CsRbSb2O6 (Fm-3m)

This crystal was derived from CsSbO3 (Pm-3m; itself a randomly generated crystal) by replacing 50% of the Cs by Rb in an ordered pattern.

Method
The geometry is from PBEsol (VASP, 520 eV cutoff) under symmetry constraints. Values from the machine-learned potential SevenNet-0 and r2SCAN (VASP) follow a separate relaxation.

Computing times, on virtual CPUs of a shared server
Method | k-points | One run
PBEsol (VASP) | 8×8×8 | not given
BLYP (Quantum ESPRESSO) | 8×8×8 | 88 s on 2 CPUs
r2SCAN (VASP) | 8×8×8 | not given
HSE06 (VASP) | 4×4×4 | not given
SevenNet-0 | n/a | under 1 s on 1 CPU
One run is the wall time to compute the 10-atom cell from scratch, at fixed geometry with those k-points, plus any analysis of its bands, orbitals and charges, which differs between methods.

The density of states is a broadened average over interpolated bands, and can be 20% or more from the value at the Fermi level itself. The orbitals' densities at the program's own Fermi level add up to more than the PBEsol density of states. Two such values in three are over 10% too low, and some by half.

Structure
The crystal is cubic (Fm-3m). Its primitive cell in JSON:
{"lattice_angstrom": [[4.0889, 0.0, 4.0889], [0.0, 4.0889, 4.0889], [-4.0889, 0.0, 4.0889]], "species": ["O", "O", "O", "O", "O", "O", "Sb", "Sb", "Rb", "Cs"], "fractional": [[0.0, 0.5, 0.5], [0.5, 0.5, 0.0], [0.0, 0.5, 0.0], [0.5, 0.5, 0.5], [0.5, 0.0, 0.0], [0.0, 0.0, 0.5], [0.25, 0.5, 0.75], [0.75, 0.5, 0.25], [0.0, 0.0, 0.0], [0.5, 0.0, 0.5]]}

Stability
At 0 K, PBEsol finds no imaginary vibration at the zone centre. Its PBEsol energy of mixing from CsSbO3 and RbSbO3 in the Pm-3m structure is +7 meV/atom.

Properties
Property | PBEsol | SevenNet-0 | r2SCAN
Formation energy (eV/atom) | −1.446 | −1.345 | n/a
Volume per atom (Å³) | 13.67 | 14.20 | 13.60
Bulk modulus (GPa) | 128 | 116 | n/a
Density of states within 0.4 eV of E_F (states/eV per atom) | 0.18 | n/a | 0.12

It has no band gap in PBEsol, and the states at the Fermi level are mainly O p.